Relaxed structures from a DFT study of B on Mg's site next to a vacancy of O in MgO (Fm-3m)

They can include metastable forms and reference structures, such as a clean host or a free molecule. Learned potentials proposed many of the starting structures, and made any amorphous part.

A periodic cell (BMg79O79, charge +3), relaxed in HSE06:
159
Lattice="4.2019 8.4039 -8.4039 8.4039 8.4039 4.2019 8.4039 -8.4039 4.2019" pbc="T T T"
Mg 6.261 8.403 -6.386
Mg 4.208 6.302 -6.319
O 6.331 6.325 -6.319
Mg 8.382 10.607 -6.197
O 6.356 8.409 -4.252
O 8.384 2.09 -4.178
Mg 10.497 2.106 -4.2
O 12.589 2.112 -4.207
O 2.112 4.196 -4.182
Mg 4.209 4.233 -4.222
O 6.296 4.199 -4.192
Mg 8.4 4.206 -4.212
O 10.495 4.21 -4.201
O 4.22 6.303 -4.207
Mg 6.319 6.319 -4.228
O 8.411 6.343 -4.242
Mg 10.496 6.287 -4.205
O 10.477 8.408 -4.211
O 8.412 10.484 -4.2
Mg 10.512 10.519 -4.186
O 10.488 12.597 -4.202
O 12.587 14.69 -4.208
Mg 8.4 8.401 -4.089
Mg 6.459 0.005 -2.124
O 8.413 0.007 -2.051
Mg 10.529 -0.002 -2.101
O 12.598 0 -2.103
O 2.186 2.045 -2.072
O 6.241 2.045 -2.068
Mg 8.444 2.12 -2.109
O 10.506 2.107 -2.096
Mg 12.6 2.1 -2.107
O 14.741 2.094 -2.119
Mg 4.207 2.267 -2.129
O 4.212 4.223 -2.06
O 8.393 4.203 -2.095
Mg 10.511 4.207 -2.101
O 12.613 4.209 -2.099
Mg 14.695 4.208 -2.105
Mg 6.319 4.254 -2.115
O 6.315 6.317 -2.105
Mg 8.411 6.303 -2.088
O 10.51 6.313 -2.093
Mg 12.603 6.284 -2.129
O 14.695 6.31 -2.097
Mg 16.798 6.328 -2.082
O 8.42 8.404 -2.069
Mg 10.498 8.403 -2.106
O 12.6 8.401 -2.149
Mg 14.718 8.407 -2.129
O 16.787 8.406 -2.082
Mg 8.409 10.51 -2.073
O 10.513 10.496 -2.086
Mg 12.607 10.523 -2.13
O 14.69 10.492 -2.092
Mg 16.799 10.5 -2.094
Mg 10.508 12.606 -2.092
O 12.607 12.599 -2.092
Mg 14.706 12.604 -2.116
O 16.801 12.585 -2.091
Mg 12.6 8.396 -0.195
Mg 6.227 -2.156 0.004
O 8.359 -2.059 0
Mg 10.529 -2.108 0
O 1.976 -0.007 -0.039
Mg 8.554 -0.005 0.017
O 10.54 -0.003 0.002
Mg 12.627 -0.001 -0.017
O 5.93 0.054 -0.009
O 4.254 1.739 -0.006
Mg 2.053 2.029 0.003
O 8.396 2.075 -0.009
Mg 10.537 2.108 -0.001
O 12.623 2.092 -0.016
Mg 14.7 2.09 0.003
Mg 6.404 2.21 -0.017
O 6.271 4.203 -0.008
Mg 8.432 4.232 0.003
O 10.512 4.207 0.005
Mg 12.611 4.177 -0.009
O 14.712 4.207 0.008
Mg 16.802 4.226 0.03
Mg 4.196 4.358 0.016
Mg 6.308 6.335 0.006
O 8.409 6.308 0.013
Mg 10.515 6.308 0.018
Mg 14.692 6.303 0.011
O 16.785 6.315 0.023
Mg 18.902 6.298 0.01
Mg 8.381 8.405 0.007
Mg 16.826 8.406 -0.006
O 18.888 8.402 0.013
Mg 20.957 8.388 0.007
Mg 10.507 10.498 0.015
Mg 14.707 10.51 -0.008
O 12.609 6.351 0.061
O 10.563 8.405 0.068
O 14.646 8.408 0.058
O 12.611 10.453 0.054
B 4.716 0.521 0.502
O 4.29 0.092 1.754
Mg 4.2 -2.153 2.021
Mg 6.294 -4.217 2.103
O 8.411 -4.208 2.102
Mg 10.494 -4.186 2.11
O 6.289 -2.075 2.082
Mg 8.405 -2.116 2.091
O 10.505 -2.099 2.096
Mg 12.615 -2.067 2.087
O 8.392 0.002 2.068
Mg 10.533 0.001 2.105
O 12.621 0.001 2.087
Mg 14.704 0.003 2.111
O 6.279 2.085 2.064
Mg 8.418 2.111 2.107
O 10.499 2.088 2.089
Mg 12.61 2.078 2.095
O 14.723 2.084 2.099
O 12.611 4.134 2.08
O 4.2 4.203 2.078
Mg 6.307 4.222 2.114
O 8.397 4.2 2.086
Mg 10.494 4.174 2.11
Mg 14.714 4.156 2.109
O 16.8 4.208 2.114
O 6.282 6.299 2.104
Mg 8.375 6.291 2.115
O 10.548 6.343 2.102
Mg 16.821 6.292 2.121
O 18.904 6.298 2.113
O 14.646 6.383 2.13
O 8.341 8.404 2.09
Mg 6.394 -0.022 2.199
Mg 12.594 6.1 2.151
Mg 10.309 8.391 2.152
Mg 8.4 -4.21 4.198
O 10.55 -4.241 4.197
O 8.401 -2.104 4.185
Mg 10.495 -2.083 4.194
O 12.6 -2.061 4.205
Mg 8.421 -0.001 4.199
O 10.499 0.001 4.19
Mg 12.607 0.011 4.201
O 14.699 0.003 4.204
O 8.388 2.094 4.187
Mg 10.501 2.097 4.196
O 12.599 2.083 4.204
Mg 14.702 2.09 4.209
O 16.825 2.093 4.224
Mg 12.589 4.14 4.212
Mg 8.409 4.211 4.201
O 10.488 4.181 4.193
O 14.716 4.179 4.2
Mg 16.803 4.197 4.211
O 12.599 6.168 4.165
Mg 10.549 6.343 4.194
Mg 14.683 0.002 6.305
O 14.691 2.1 6.311
Mg 16.765 2.108 6.309

A periodic cell (BMg79O79, charge +2, net moment 1 μB), relaxed in HSE06:
159
Lattice="4.2019 8.4039 -8.4039 8.4039 8.4039 4.2019 8.4039 -8.4039 4.2019" pbc="T T T"
Mg 6.26 8.405 -6.385
Mg 4.205 6.303 -6.318
O 6.33 6.327 -6.317
Mg 8.386 10.608 -6.2
O 6.351 8.41 -4.251
O 8.391 2.095 -4.188
Mg 10.497 2.104 -4.202
O 12.585 2.112 -4.203
Mg 4.207 4.215 -4.217
O 6.302 4.205 -4.2
Mg 8.401 4.205 -4.213
O 10.496 4.209 -4.203
O 4.216 6.301 -4.204
Mg 6.316 6.315 -4.227
O 8.41 6.345 -4.245
Mg 10.498 6.288 -4.201
O 10.481 8.408 -4.207
Mg 12.626 8.404 -4.189
O 8.411 10.484 -4.203
Mg 10.515 10.52 -4.183
O 10.49 12.601 -4.202
O 12.584 14.693 -4.204
Mg 8.402 8.403 -4.091
O 8.374 0.007 -2.053
Mg 10.516 -0.002 -2.103
O 12.591 0.001 -2.097
O 2.15 2.076 -2.076
O 6.275 2.079 -2.075
Mg 8.423 2.11 -2.113
O 10.498 2.102 -2.096
Mg 12.596 2.101 -2.106
O 14.738 2.095 -2.115
Mg 4.207 2.151 -2.144
O 4.212 4.183 -2.062
Mg 6.31 4.231 -2.119
O 8.395 4.205 -2.099
Mg 10.507 4.204 -2.103
O 12.611 4.202 -2.105
Mg 14.695 4.208 -2.106
O 6.31 6.311 -2.108
Mg 8.408 6.301 -2.091
O 10.504 6.307 -2.102
Mg 12.603 6.292 -2.112
O 14.704 6.303 -2.106
Mg 16.803 6.326 -2.088
O 8.41 8.404 -2.077
Mg 10.505 8.404 -2.09
O 12.601 8.402 -2.119
Mg 14.714 8.407 -2.113
O 16.798 8.406 -2.095
Mg 8.406 10.513 -2.076
O 10.506 10.503 -2.095
Mg 12.607 10.517 -2.113
O 14.699 10.499 -2.101
Mg 16.804 10.5 -2.099
Mg 10.506 12.61 -2.094
O 12.606 12.608 -2.099
Mg 14.707 12.606 -2.117
O 16.806 12.585 -2.092
Mg 12.599 8.395 -0.094
O 10.508 -4.201 0.013
Mg 6.228 -2.153 0.003
O 8.36 -2.059 0.006
Mg 10.522 -2.109 0
O 1.97 -0.002 -0.021
Mg 8.529 -0.002 0.009
O 10.53 -0.002 0.003
Mg 12.621 -0.001 -0.015
O 5.962 0.072 0.039
O 4.273 1.764 0.039
Mg 2.053 2.028 0.001
O 8.4 2.079 -0.002
Mg 10.53 2.11 -0.001
O 12.618 2.096 -0.013
Mg 14.698 2.095 0.002
Mg 6.406 2.21 -0.017
O 6.277 4.204 -0.003
Mg 8.431 4.231 0.002
O 10.507 4.202 -0.001
Mg 12.609 4.194 -0.004
O 14.717 4.202 0
Mg 16.803 4.228 0.028
Mg 4.2 4.333 0.005
Mg 6.312 6.33 0.003
O 8.405 6.303 0.005
Mg 10.514 6.308 0.012
O 12.609 6.314 0.016
Mg 14.694 6.302 0.002
O 16.793 6.31 0.013
Mg 18.902 6.301 0.008
Mg 8.398 8.405 0.01
O 10.523 8.405 0.024
O 14.689 8.407 0.01
Mg 16.81 8.406 -0.004
O 18.886 8.402 0.011
Mg 20.965 8.389 -0.003
Mg 10.505 10.5 0.007
O 12.61 10.495 0.008
Mg 14.709 10.512 -0.016
B 4.725 0.526 0.512
O 4.288 0.087 1.763
Mg 4.202 -2.15 2.022
Mg 6.298 -4.218 2.102
O 8.41 -4.204 2.104
Mg 10.504 -4.205 2.109
O 6.294 -2.075 2.089
Mg 8.408 -2.117 2.094
O 10.509 -2.104 2.099
Mg 12.614 -2.08 2.087
O 8.399 0.003 2.075
Mg 10.53 0.001 2.105
O 12.619 0.001 2.086
Mg 14.704 0.003 2.11
O 6.289 2.092 2.08
Mg 8.422 2.115 2.112
O 10.503 2.093 2.092
Mg 12.61 2.091 2.094
O 14.718 2.09 2.096
O 4.204 4.203 2.077
Mg 6.312 4.224 2.115
O 8.398 4.199 2.089
Mg 10.504 4.193 2.109
O 12.611 4.167 2.081
Mg 14.706 4.179 2.106
O 16.802 4.208 2.11
Mg 12.596 6.209 2.146
O 6.289 6.302 2.101
Mg 8.394 6.301 2.113
O 10.521 6.317 2.098
O 14.678 6.348 2.125
Mg 16.802 6.303 2.118
O 18.897 6.304 2.113
O 8.37 8.404 2.09
Mg 10.416 8.393 2.148
Mg 14.749 8.408 2.061
Mg 6.401 -0.02 2.201
Mg 8.401 -4.21 4.199
O 10.549 -4.242 4.201
O 8.404 -2.102 4.191
Mg 10.498 -2.089 4.197
O 12.605 -2.072 4.198
O 10.501 0 4.193
Mg 12.608 0.01 4.201
O 14.704 0.002 4.201
O 8.393 2.093 4.194
Mg 10.503 2.101 4.199
O 12.603 2.087 4.199
Mg 14.707 2.093 4.207
O 16.819 2.099 4.216
Mg 8.412 4.214 4.203
O 10.489 4.184 4.196
Mg 12.591 4.154 4.2
O 14.718 4.18 4.203
Mg 16.803 4.199 4.209
O 12.604 6.168 4.181
Mg 10.553 6.349 4.192
Mg 14.695 0.002 6.303
O 14.698 2.098 6.308
Mg 16.787 2.1 6.307

A periodic cell (BMg79O79, charge +1), relaxed in HSE06:
159
Lattice="4.2019 8.4039 -8.4039 8.4039 8.4039 4.2019 8.4039 -8.4039 4.2019" pbc="T T T"
O 8.42 4.196 -6.287
Mg 4.22 6.275 -6.319
O 6.309 6.301 -6.289
Mg 6.326 8.383 -6.316
O 8.404 8.399 -6.3
Mg 10.507 2.102 -4.332
O 8.454 2.094 -4.152
O 12.582 2.096 -4.2
Mg 4.211 4.181 -4.199
O 6.313 4.197 -4.19
Mg 8.422 4.19 -4.181
O 10.517 4.16 -4.159
O 4.182 6.3 -4.206
Mg 6.333 6.275 -4.198
O 8.414 6.295 -4.195
Mg 10.513 6.309 -4.199
O 6.303 8.421 -4.207
Mg 8.428 8.394 -4.202
O 10.514 8.402 -4.211
O 8.419 10.504 -4.2
Mg 10.523 10.505 -4.213
O 12.596 10.504 -4.181
O 10.505 12.61 -4.199
O 12.599 14.706 -4.2
Mg 10.503 -0.095 -2.193
Mg 12.695 2.102 -2.193
O 8.439 0.016 -2.094
O 12.616 -0.013 -2.106
O 2.091 2.102 -2.1
Mg 4.196 2.099 -2.104
O 6.277 2.099 -2.11
O 14.7 2.095 -2.079
O 4.188 4.207 -2.103
Mg 6.299 4.2 -2.085
O 8.437 4.172 -2.093
O 12.587 4.167 -2.096
Mg 14.707 4.213 -2.095
O 16.797 4.202 -2.094
O 6.301 6.302 -2.114
Mg 8.408 6.307 -2.088
O 10.51 6.33 -2.115
Mg 12.607 6.325 -2.099
O 14.703 6.295 -2.092
Mg 16.806 6.301 -2.1
Mg 6.306 8.404 -2.09
O 8.398 8.411 -2.109
Mg 10.509 8.412 -2.105
O 12.611 8.409 -2.096
Mg 14.707 8.403 -2.092
O 16.815 8.406 -2.088
Mg 8.414 10.502 -2.101
O 10.502 10.504 -2.101
Mg 12.605 10.503 -2.097
O 14.719 10.506 -2.077
Mg 10.508 12.584 -2.114
O 12.607 12.605 -2.091
Mg 14.716 12.604 -2.094
Mg 8.337 2.099 -2.02
Mg 10.508 4.274 -2.021
B 11.032 1.571 -0.585
O 10.6 0.318 -0.09
O 12.284 2.004 -0.089
Mg 10.504 -2.207 -0.001
Mg 6.301 -2.094 -0.006
O 8.445 -2.06 -0.011
Mg 12.704 -0.102 0.016
O 2.099 0.006 0.005
Mg 4.201 -0.009 -0.003
O 6.284 -0.014 -0.005
Mg 8.368 0.08 -0.005
Mg 2.12 2.1 -0.019
O 4.186 2.103 0.004
Mg 6.267 2.114 0.014
O 8.265 2.104 -0.003
Mg 14.808 2.099 0.001
Mg 8.458 4.148 0.009
Mg 4.198 4.21 0.004
O 6.281 4.217 -0.004
Mg 12.524 4.24 -0.004
O 14.662 4.159 -0.007
Mg 16.818 4.205 -0.002
O 10.502 4.343 -0.002
Mg 6.31 6.292 -0.001
O 8.387 6.321 -0.006
Mg 10.491 6.341 0.016
O 12.617 6.323 -0.003
Mg 14.697 6.302 0.003
O 16.809 6.301 0.009
Mg 18.913 6.275 -0.025
Mg 8.398 8.403 -0.005
O 10.5 8.416 0
Mg 12.606 8.409 0.002
O 14.717 8.408 0.009
Mg 16.8 8.407 0.001
O 18.916 8.426 0.004
Mg 10.504 10.497 -0.005
O 12.603 10.504 0.001
Mg 14.707 10.504 0.011
O 10.498 12.586 -0.002
Mg 8.458 2.11 2.05
Mg 6.306 -4.19 2.082
O 8.403 -4.197 2.094
Mg 10.5 -4.208 2.105
Mg 4.212 -2.108 2.101
O 6.314 -2.105 2.102
Mg 8.413 -2.079 2.09
O 10.508 -2.061 2.059
Mg 12.601 -2.106 2.115
Mg 6.31 0.01 2.097
O 8.431 0.006 2.075
O 12.601 0.001 2.079
Mg 10.509 0.079 2.147
Mg 4.218 2.101 2.099
O 6.289 2.1 2.111
Mg 12.524 2.096 2.144
O 14.661 2.095 2.057
Mg 10.496 4.149 2.05
Mg 6.314 4.192 2.09
O 8.403 4.203 2.101
O 12.598 4.177 2.075
Mg 14.684 4.194 2.089
O 16.8 4.2 2.096
O 6.299 6.305 2.103
Mg 8.413 6.289 2.087
O 10.503 6.319 2.116
Mg 12.59 6.3 2.099
O 14.707 6.3 2.097
Mg 16.794 6.296 2.103
O 18.913 6.303 2.122
O 8.398 8.409 2.099
Mg 10.505 8.401 2.101
O 12.6 8.405 2.102
Mg 14.687 8.402 2.102
O 10.503 2.102 2.244
Mg 8.398 -4.187 4.197
O 10.493 -4.202 4.202
O 8.408 -2.101 4.199
Mg 10.501 -2.09 4.204
O 12.596 -2.096 4.2
Mg 8.408 0.015 4.203
O 10.509 -0.012 4.227
Mg 12.604 -0.002 4.214
O 14.698 0.002 4.192
Mg 10.491 2.115 4.238
O 12.617 2.099 4.222
Mg 14.695 2.102 4.187
O 16.795 2.102 4.188
Mg 8.417 4.188 4.192
O 10.509 4.215 4.227
Mg 12.594 4.201 4.199
O 14.709 4.208 4.189
Mg 16.796 4.194 4.192
Mg 10.508 6.286 4.191
O 12.607 6.294 4.202
Mg 8.42 8.383 4.18
Mg 14.709 -0.015 6.279
Mg 12.603 2.102 6.295
O 14.712 2.103 6.277
Mg 16.815 2.099 6.276

A periodic cell (BMg79O79, charge +3), relaxed in DD-r2SCAN (33.3% exact exchange):
159
Lattice="4.1658 8.3316 -8.3316 8.3316 8.3316 4.1658 8.3316 -8.3316 4.1658" pbc="T T T"
Mg 4.17 6.248 -6.265
O 6.275 6.27 -6.266
Mg 6.208 8.33 -6.331
Mg 8.309 10.515 -6.146
Mg 10.406 2.087 -4.166
O 12.481 2.091 -4.173
Mg 4.171 4.195 -4.187
O 6.241 4.161 -4.158
Mg 8.327 4.169 -4.178
O 10.404 4.172 -4.167
O 4.182 6.249 -4.173
Mg 10.405 6.233 -4.17
Mg 6.262 6.263 -4.192
O 8.337 6.287 -4.207
O 6.299 8.337 -4.216
O 10.387 8.335 -4.177
O 8.338 10.395 -4.165
Mg 10.42 10.427 -4.152
O 10.398 12.489 -4.168
O 12.479 14.565 -4.174
O 8.31 2.072 -4.144
O 2.092 4.159 -4.148
Mg 8.327 8.329 -4.061
Mg 6.402 0.003 -2.107
Mg 10.436 -0.003 -2.085
O 12.49 0 -2.087
O 2.164 2.028 -2.057
O 6.186 2.027 -2.052
Mg 8.37 2.101 -2.093
O 10.415 2.088 -2.08
Mg 12.491 2.081 -2.09
O 14.613 2.076 -2.102
Mg 4.168 2.246 -2.112
Mg 6.263 4.216 -2.099
O 8.32 4.166 -2.079
Mg 10.419 4.17 -2.085
O 12.504 4.172 -2.083
Mg 14.568 4.172 -2.088
Mg 8.337 6.249 -2.074
Mg 12.493 6.23 -2.112
O 6.259 6.262 -2.089
O 10.419 6.258 -2.077
O 14.568 6.255 -2.081
Mg 16.653 6.272 -2.067
O 8.346 8.331 -2.055
Mg 10.406 8.33 -2.09
O 12.491 8.328 -2.132
Mg 14.591 8.334 -2.113
O 16.642 8.333 -2.067
Mg 8.335 10.419 -2.058
O 10.421 10.406 -2.07
Mg 12.497 10.432 -2.113
O 14.563 10.402 -2.076
Mg 16.654 10.409 -2.079
Mg 10.416 12.497 -2.077
O 12.497 12.49 -2.077
Mg 14.578 12.496 -2.099
O 16.656 12.478 -2.076
O 8.34 0.007 -2.037
O 4.174 4.186 -2.045
Mg 12.491 8.323 -0.196
Mg 6.175 -2.137 0.002
Mg 10.437 -2.09 -0.002
O 8.287 -2.043 -0.002
O 1.966 -0.006 -0.041
Mg 8.475 -0.005 0.015
O 10.447 -0.003 0
Mg 12.517 -0.002 -0.018
O 5.883 0.054 -0.007
O 4.217 1.729 -0.004
Mg 2.035 2.013 0.002
O 8.323 2.057 -0.01
Mg 10.444 2.088 -0.003
O 12.512 2.074 -0.017
Mg 14.572 2.073 0.002
Mg 6.347 2.189 -0.017
Mg 12.501 4.141 -0.01
O 6.217 4.166 -0.009
Mg 8.357 4.194 0
O 10.42 4.17 0.003
O 14.584 4.17 0.005
Mg 16.657 4.189 0.027
Mg 4.159 4.315 0.014
Mg 14.565 6.247 0.007
Mg 18.739 6.244 0.008
Mg 6.253 6.279 0.003
O 8.336 6.253 0.01
Mg 10.421 6.252 0.014
O 16.64 6.26 0.02
Mg 8.308 8.332 0.004
Mg 16.679 8.333 -0.008
O 18.724 8.329 0.01
Mg 20.776 8.316 0.005
Mg 10.415 10.408 0.012
Mg 14.579 10.42 -0.01
O 12.499 6.296 0.057
O 10.47 8.332 0.064
O 14.52 8.335 0.055
O 12.501 10.363 0.051
B 4.67 0.512 0.497
O 4.25 0.089 1.746
Mg 4.162 -2.133 2.004
O 8.32 0.002 2.049
O 6.224 2.066 2.044
Mg 6.239 -4.181 2.083
O 8.337 -4.172 2.082
Mg 10.403 -4.15 2.09
O 6.234 -2.057 2.063
Mg 8.332 -2.098 2.072
O 10.414 -2.082 2.077
Mg 12.505 -2.051 2.068
Mg 10.441 0 2.084
O 12.511 0 2.067
Mg 14.577 0.002 2.089
Mg 8.345 2.093 2.087
O 10.407 2.07 2.069
Mg 12.501 2.059 2.076
O 14.595 2.066 2.079
Mg 10.402 4.138 2.089
O 12.501 4.1 2.062
Mg 14.586 4.122 2.089
O 4.163 4.167 2.059
Mg 6.252 4.186 2.094
O 8.324 4.163 2.066
O 16.655 4.172 2.094
Mg 12.484 6.049 2.129
O 6.227 6.244 2.084
Mg 8.303 6.237 2.094
Mg 16.675 6.237 2.099
O 18.74 6.243 2.093
O 10.455 6.287 2.081
O 14.52 6.325 2.109
O 8.269 8.331 2.071
Mg 10.22 8.318 2.13
Mg 6.339 -0.023 2.178
O 8.328 -2.086 4.148
O 8.315 2.076 4.149
O 12.49 6.122 4.127
Mg 8.327 -4.174 4.16
O 10.458 -4.205 4.16
Mg 10.405 -2.067 4.156
O 12.491 -2.046 4.167
Mg 8.348 -0.001 4.16
O 10.408 0 4.152
Mg 12.497 0.011 4.163
O 14.572 0.002 4.166
Mg 10.41 2.079 4.158
O 12.489 2.065 4.166
Mg 14.574 2.072 4.171
O 16.679 2.075 4.185
O 10.398 4.147 4.155
Mg 12.48 4.106 4.174
O 14.587 4.144 4.162
Mg 8.335 4.174 4.164
Mg 16.658 4.161 4.172
Mg 10.455 6.286 4.156
Mg 14.555 0.002 6.249
O 14.563 2.082 6.255
Mg 16.621 2.089 6.252

A periodic cell (BMg79O79, charge +2, net moment 1 μB), relaxed in DD-r2SCAN (33.3% exact exchange):
159
Lattice="4.1658 8.3316 -8.3316 8.3316 8.3316 4.1658 8.3316 -8.3316 4.1658" pbc="T T T"
Mg 4.167 6.248 -6.263
O 6.273 6.271 -6.261
Mg 6.206 8.331 -6.327
Mg 8.312 10.516 -6.147
O 8.318 2.077 -4.152
Mg 10.405 2.085 -4.166
O 12.477 2.092 -4.167
Mg 4.169 4.177 -4.18
O 6.246 4.167 -4.164
Mg 8.328 4.168 -4.177
O 10.405 4.172 -4.167
O 4.177 6.245 -4.168
Mg 10.408 6.233 -4.165
Mg 6.259 6.259 -4.19
O 8.337 6.288 -4.208
O 6.294 8.337 -4.213
O 10.391 8.335 -4.171
Mg 12.516 8.33 -4.153
O 8.337 10.395 -4.166
O 10.399 12.492 -4.166
O 12.477 14.567 -4.168
Mg 8.329 8.33 -4.062
Mg 10.424 10.429 -4.147
Mg 10.424 -0.002 -2.085
O 12.483 0 -2.08
O 2.129 2.058 -2.059
Mg 4.168 2.13 -2.125
O 6.22 2.06 -2.056
Mg 8.349 2.091 -2.095
O 10.407 2.083 -2.078
Mg 12.487 2.082 -2.088
O 14.61 2.076 -2.096
Mg 6.254 4.193 -2.1
O 8.322 4.167 -2.081
Mg 10.416 4.167 -2.085
O 12.501 4.165 -2.087
Mg 14.567 4.171 -2.088
Mg 8.334 6.247 -2.074
Mg 12.494 6.237 -2.094
O 14.576 6.248 -2.088
O 6.254 6.255 -2.09
O 10.412 6.252 -2.084
Mg 16.657 6.27 -2.071
O 8.336 8.331 -2.061
Mg 10.413 8.331 -2.073
O 12.492 8.329 -2.101
Mg 14.586 8.334 -2.095
O 16.653 8.332 -2.078
Mg 8.332 10.422 -2.059
O 10.414 10.412 -2.077
Mg 12.498 10.426 -2.095
O 14.571 10.409 -2.084
Mg 16.658 10.409 -2.082
Mg 10.414 12.501 -2.076
O 12.496 12.498 -2.081
Mg 14.579 12.498 -2.099
O 16.661 12.478 -2.075
O 8.301 0.006 -2.037
O 4.174 4.146 -2.045
Mg 12.489 8.322 -0.093
O 10.416 -4.166 0.013
Mg 6.176 -2.134 0.003
Mg 10.429 -2.091 0
O 8.288 -2.043 0.005
O 1.959 -0.002 -0.021
Mg 8.45 -0.003 0.009
O 10.437 -0.003 0.002
Mg 12.511 -0.002 -0.015
O 5.915 0.07 0.041
O 4.235 1.753 0.041
Mg 2.035 2.012 0.002
O 8.326 2.061 -0.001
Mg 10.437 2.09 -0.001
O 12.508 2.077 -0.013
Mg 14.57 2.077 0.003
Mg 6.349 2.189 -0.016
O 6.223 4.167 -0.003
Mg 8.357 4.192 0.001
O 10.415 4.165 -0.001
Mg 12.499 4.158 -0.004
O 14.588 4.166 -0.001
Mg 16.658 4.19 0.027
Mg 4.163 4.29 0.006
O 8.331 6.248 0.005
Mg 14.568 6.247 0.001
Mg 18.738 6.247 0.007
Mg 6.256 6.274 0.003
Mg 10.421 6.253 0.01
O 12.499 6.259 0.016
O 16.647 6.255 0.013
Mg 8.324 8.332 0.009
O 10.431 8.332 0.023
O 14.562 8.334 0.009
Mg 16.664 8.333 -0.004
O 18.723 8.33 0.01
Mg 20.785 8.317 -0.002
Mg 10.413 10.409 0.006
O 12.5 10.404 0.008
Mg 14.582 10.42 -0.017
B 4.679 0.516 0.507
O 4.249 0.085 1.756
Mg 4.164 -2.131 2.006
Mg 14.62 8.334 2.044
Mg 6.243 -4.182 2.083
O 8.336 -4.169 2.086
Mg 10.412 -4.17 2.09
O 6.239 -2.058 2.071
Mg 8.335 -2.1 2.077
O 10.417 -2.087 2.081
Mg 12.504 -2.064 2.069
O 8.326 0.002 2.058
Mg 10.438 0 2.087
O 12.509 -0.001 2.069
Mg 14.577 0.002 2.091
O 6.233 2.072 2.062
Mg 8.349 2.096 2.093
O 10.411 2.074 2.074
Mg 12.5 2.073 2.077
O 14.59 2.072 2.077
O 12.501 4.132 2.064
Mg 14.578 4.144 2.088
O 4.167 4.166 2.06
Mg 6.257 4.187 2.097
O 8.324 4.162 2.071
Mg 10.413 4.157 2.09
O 16.656 4.172 2.092
O 6.234 6.247 2.083
Mg 8.321 6.247 2.094
Mg 12.486 6.157 2.126
Mg 16.656 6.248 2.098
O 18.733 6.249 2.094
O 10.429 6.262 2.079
O 14.551 6.291 2.106
O 8.299 8.331 2.073
Mg 10.326 8.32 2.128
Mg 6.345 -0.021 2.181
O 12.495 6.121 4.146
Mg 8.328 -4.175 4.163
O 10.456 -4.206 4.165
O 8.33 -2.085 4.155
Mg 10.408 -2.072 4.161
O 12.495 -2.057 4.162
O 10.41 -0.001 4.157
Mg 12.499 0.009 4.164
O 14.576 0.001 4.164
O 8.32 2.075 4.157
Mg 10.412 2.082 4.163
O 12.494 2.069 4.162
Mg 14.579 2.075 4.17
O 16.673 2.081 4.178
O 10.399 4.149 4.16
Mg 12.482 4.119 4.164
O 14.589 4.144 4.167
Mg 8.338 4.177 4.167
Mg 16.657 4.163 4.173
Mg 10.459 6.292 4.156
Mg 14.567 0.002 6.248
O 14.571 2.08 6.253
Mg 16.642 2.081 6.252
